Relaxed surfaces of Zn7Ag6 (I4/mmm)

Miller indices refer to the conventional cell with roughly a = 3.1 Å, c = 39.5 Å. A slab's termination, or an adsorbate's site, needn't be the most stable one. Unless it was free, the lattice is the bulk crystal's, which may come from another functional.

A (110) slab (30 Ag and 35 Zn atoms), relaxed in PBEsol:
65
Lattice="4.4451 0 0 -2.2226 19.7969 0 0 0 23.2902" pbc="T T F"
Zn 0 9.223 6.985
Zn 2.223 10.574 6.985
Zn 0.001 6.138 7.096
Ag 2.224 7.681 7.139
Ag -0.001 12.116 7.139
Zn 2.222 13.659 7.096
Zn 0 0 7.2
Ag 2.223 1.552 7.246
Zn 0 3.105 7.183
Ag 2.222 4.632 7.205
Ag 0 15.165 7.205
Zn 2.222 16.692 7.183
Ag 0 18.245 7.246
Zn 2.223 0 9.423
Zn 2.223 3.118 9.411
Zn 2.224 6.196 9.386
Ag 0.002 7.735 9.354
Zn 2.224 9.221 9.353
Zn -0.001 10.576 9.353
Ag 2.221 12.062 9.354
Zn -0.002 13.601 9.386
Zn 0 16.679 9.411
Ag 0 1.562 9.475
Ag 0.001 4.676 9.47
Ag 2.222 15.121 9.47
Ag 2.222 18.235 9.475
Zn 0 0 11.645
Ag 2.222 1.561 11.645
Zn -0.001 3.121 11.645
Ag 2.221 4.672 11.645
Zn -0.002 6.241 11.645
Ag 2.22 7.727 11.645
Zn -0.001 9.208 11.645
Zn 2.224 10.589 11.645
Ag 0.003 12.069 11.645
Zn 2.225 13.556 11.645
Ag 0.002 15.125 11.645
Zn 2.224 16.676 11.645
Ag 0 18.236 11.645
Ag 0 1.562 13.815
Ag 0.001 4.676 13.82
Ag 2.222 15.121 13.82
Ag 2.222 18.235 13.815
Zn 2.223 0 13.867
Zn 2.223 3.118 13.879
Zn 2.224 6.196 13.904
Ag 0.002 7.735 13.936
Zn 2.224 9.221 13.937
Zn -0.001 10.576 13.937
Ag 2.221 12.062 13.936
Zn -0.002 13.601 13.904
Zn 0 16.679 13.879
Ag 2.223 1.552 16.044
Ag 0 18.245 16.044
Zn 0 0 16.09
Zn 0 3.105 16.107
Ag 2.222 4.632 16.085
Ag 0 15.165 16.085
Zn 2.222 16.692 16.107
Zn 0.001 6.138 16.194
Ag 2.224 7.681 16.151
Ag -0.001 12.116 16.151
Zn 2.222 13.659 16.194
Zn 0 9.223 16.305
Zn 2.223 10.574 16.305

A (1 0 13) slab (30 Ag and 35 Zn atoms), relaxed in PBEsol:
65
Lattice="3.1432 0 0 -1.5716 28.4487 0 0 0 23.2268" pbc="T T F"
Zn 1.572 18.981 7.129
Zn 0 21.065 7.142
Zn 1.572 1.422 7.196
Ag 0 3.619 7.239
Zn 1.572 5.818 7.222
Zn 1.572 10.204 7.221
Zn 1.572 14.595 7.24
Ag 0 16.778 7.196
Ag 1.572 23.266 7.175
Zn 0 25.469 7.17
Ag 1.572 27.67 7.204
Ag 0 8.014 7.257
Ag 0 12.407 7.28
Zn 1.572 16.803 9.349
Zn 0 18.897 9.343
Zn 0 23.253 9.349
Zn 1.572 3.587 9.41
Zn 1.572 7.991 9.431
Zn 1.572 12.402 9.43
Ag 1.572 21.066 9.43
Ag 1.572 25.441 9.438
Zn 0 27.636 9.376
Ag 0 1.384 9.464
Ag 0 5.791 9.489
Ag 0 10.192 9.488
Ag 0 14.607 9.55
Zn 0 16.643 11.474
Zn 1.572 1.361 11.613
Ag 0 3.559 11.628
Zn 1.572 5.76 11.638
Zn 1.572 10.153 11.638
Ag 0 12.356 11.642
Ag 1.572 18.815 11.585
Zn 0 21.018 11.589
Ag 1.572 23.209 11.571
Zn 0 25.411 11.589
Ag 1.572 27.612 11.599
Ag 0 7.962 11.656
Zn 1.572 14.528 11.753
Ag 1.572 16.564 13.677
Ag 1.572 20.979 13.739
Ag 1.572 25.38 13.737
Ag 0 1.338 13.763
Ag 0 5.73 13.789
Ag 0 10.105 13.797
Zn 0 18.769 13.797
Zn 0 23.18 13.796
Zn 0 27.584 13.817
Zn 1.572 3.535 13.851
Zn 1.572 7.918 13.878
Zn 1.572 12.274 13.883
Zn 0 14.368 13.878
Ag 1.572 18.764 15.947
Zn 1.572 1.3 16.031
Ag 0 3.501 16.023
Ag 1.572 14.393 16.031
Zn 0 16.576 15.987
Zn 0 20.967 16.006
Ag 1.572 23.157 15.97
Zn 0 25.353 16.005
Ag 1.572 27.552 15.988
Zn 1.572 5.702 16.057
Ag 0 7.905 16.052
Zn 1.572 10.106 16.085
Zn 0 12.19 16.097

A (112) slab (30 Ag and 35 Zn atoms), relaxed in PBEsol with the first 23 atoms held:
65
Lattice="4.4451 0 0 0 19.9213 0 0 0 25.2724" pbc="T T F"
Ag 2.223 11.805 10.762
Zn 0 13.34 10.934
Ag 2.223 14.851 11.104
Zn 0 16.373 11.275
Ag 2.223 17.902 11.446
Zn 0 19.425 11.617
Ag 2.223 1.028 11.788
Zn 0 2.557 11.96
Ag 2.223 4.078 12.131
Zn 0 5.589 12.301
Ag 2.223 7.125 12.473
Zn 0 8.637 12.643
Zn 2.223 10.045 12.801
Ag 0 11.557 12.971
Zn 2.223 13.093 13.143
Ag 0 14.603 13.313
Zn 2.223 16.125 13.483
Ag 0 17.654 13.655
Zn 2.223 19.177 13.826
Ag 0 0.78 13.997
Zn 2.223 2.309 14.169
Ag 0 3.83 14.34
Zn 2.223 5.341 14.509
Zn 0 0.285 7.393
Ag 2.223 1.744 7.41
Zn 0 3.212 7.433
Ag 2.223 4.683 7.72
Zn 0 6.191 7.775
Ag 2.223 7.673 8.047
Zn 0 9.21 8.067
Zn 2.223 10.557 8.248
Ag 0 12.069 8.548
Zn 2.223 13.594 8.637
Ag 0 15.073 8.9
Zn 2.223 16.585 8.96
Zn 2.223 19.512 9.05
Ag 0 18.062 9.189
Ag 0 1.285 9.732
Zn 2.223 2.851 9.77
Ag 0 4.367 9.916
Zn 2.223 5.891 10.083
Ag 0 7.432 10.243
Zn 2.223 8.928 10.415
Zn 0 10.296 10.558
Ag 0 6.893 14.721
Zn 2.223 8.386 14.897
Zn 0 9.747 15.032
Ag 2.223 11.231 15.214
Zn 0 12.761 15.353
Ag 2.223 14.278 15.465
Zn 0 15.827 15.578
Ag 2.223 17.52 15.996
Ag 2.223 0.615 16.214
Zn 0 19.049 16.182
Zn 0 2.088 16.473
Ag 2.223 3.604 16.554
Zn 0 5.084 16.833
Ag 2.223 6.599 16.91
Zn 0 8.128 17.227
Zn 2.223 9.453 17.396
Ag 0 10.987 17.42
Zn 2.223 12.479 17.665
Ag 0 13.973 17.69
Ag 0 16.912 17.833
Zn 2.223 15.428 17.88

A (2 1 13) slab (54 Ag and 63 Zn atoms), relaxed in PBEsol with the first 39 atoms held:
117
Lattice="7.0283 0 0 -0.7028 21.8036 0 0 0 24.6557" pbc="T T F"
Ag 0.703 9.344 11.047
Zn 2.811 11.036 11.041
Ag 4.92 12.72 11.037
Zn 0 14.395 11.038
Ag 2.109 16.093 11.029
Zn 4.217 17.769 11.029
Zn 4.217 0.92 11.065
Ag 6.326 2.595 11.066
Zn 1.406 4.279 11.063
Ag 3.514 5.971 11.056
Zn 5.623 7.658 11.052
Zn 6.326 19.35 11.074
Ag 1.406 21.026 11.074
Zn 1.406 1.509 12.341
Ag 3.514 3.184 12.342
Zn 5.623 4.869 12.339
Ag 0.703 6.56 12.332
Zn 2.811 8.247 12.328
Ag 4.92 9.933 12.324
Zn 0 11.625 12.317
Ag 2.109 13.309 12.314
Zn 4.217 14.984 12.315
Ag 6.326 16.682 12.305
Zn 1.406 18.358 12.306
Zn 3.514 19.939 12.35
Ag 5.623 21.615 12.351
Ag 3.514 0.401 13.627
Zn 5.623 2.098 13.617
Ag 0.703 3.773 13.618
Zn 2.811 5.458 13.615
Ag 4.92 7.149 13.609
Zn 0 8.836 13.604
Ag 2.109 10.522 13.6
Zn 4.217 12.214 13.593
Ag 6.326 13.898 13.59
Zn 1.406 15.573 13.591
Ag 3.514 17.271 13.581
Zn 5.623 18.947 13.582
Zn 0.703 20.528 13.626
Ag 0.858 0.954 7.447
Ag 5.055 4.356 7.436
Ag 2.27 7.695 7.422
Ag 6.465 11.093 7.415
Ag 3.692 14.412 7.42
Ag 2.937 19.427 7.423
Zn 2.965 2.638 7.516
Zn 0.157 6.007 7.509
Zn 4.378 9.374 7.487
Zn 1.563 12.764 7.5
Zn 5.816 16.1 7.47
Zn 0.855 17.728 7.455
Zn 5.06 21.102 7.509
Zn 5.388 18.559 7.794
Zn 1.834 10.196 8.026
Zn 3.312 16.918 8.036
Zn 0.423 3.454 8.087
Zn 4.652 6.836 8.144
Zn 6.082 13.58 8.124
Zn 3.235 0.088 8.191
Ag 5.334 1.741 8.33
Ag 6.75 8.474 8.31
Ag 1.145 15.258 8.311
Ag 2.507 5.089 8.369
Ag 3.916 11.817 8.353
Ag 0.391 20.146 8.395
Zn 6.894 0.216 9.848
Zn 4.115 3.578 9.844
Zn 1.297 6.967 9.836
Zn 5.529 10.315 9.825
Zn 2.7 13.711 9.816
Zn -0.197 17.156 9.786
Zn 2.015 18.585 9.82
Ag 1.962 1.921 9.887
Ag 6.197 5.299 9.885
Ag 3.369 8.693 9.869
Ag 0.58 12.033 9.862
Ag 4.798 15.418 9.856
Ag 4.092 20.303 9.878
Ag 0.824 1.075 14.8
Zn 2.923 2.782 14.839
Ag 5.043 4.46 14.794
Zn 0.093 6.179 14.831
Ag 2.254 7.801 14.786
Zn 4.326 9.526 14.82
Ag 6.454 11.194 14.771
Zn 1.507 12.916 14.811
Ag 3.661 14.572 14.769
Zn 5.757 16.277 14.807
Ag 0.828 17.994 14.778
Zn 2.905 19.712 14.835
Zn 5.117 21.141 14.87
Ag 4.478 1.236 16.344
Ag 1.707 4.676 16.303
Ag 5.901 8.019 16.345
Ag 3.116 11.404 16.287
Ag 0.289 14.752 16.326
Ag 4.529 18.151 16.261
Zn 6.569 2.913 16.532
Zn 0.971 9.657 16.512
Zn 2.387 16.405 16.464
Zn 3.789 6.297 16.63
Zn 5.2 13.039 16.569
Zn 1.607 21.379 16.62
Zn -0.468 19.738 16.861
Zn 5.465 10.487 17.147
Zn 2.658 13.856 17.14
Zn -0.14 17.195 17.147
Zn 6.835 0.393 17.186
Ag 1.931 2.081 17.235
Zn 4.06 3.73 17.156
Ag 6.186 5.4 17.241
Zn 1.245 7.119 17.169
Ag 3.352 8.798 17.234
Ag 0.567 12.137 17.22
Ag 4.765 15.539 17.209
Ag 1.983 18.87 17.232
Zn 4.065 20.569 17.201
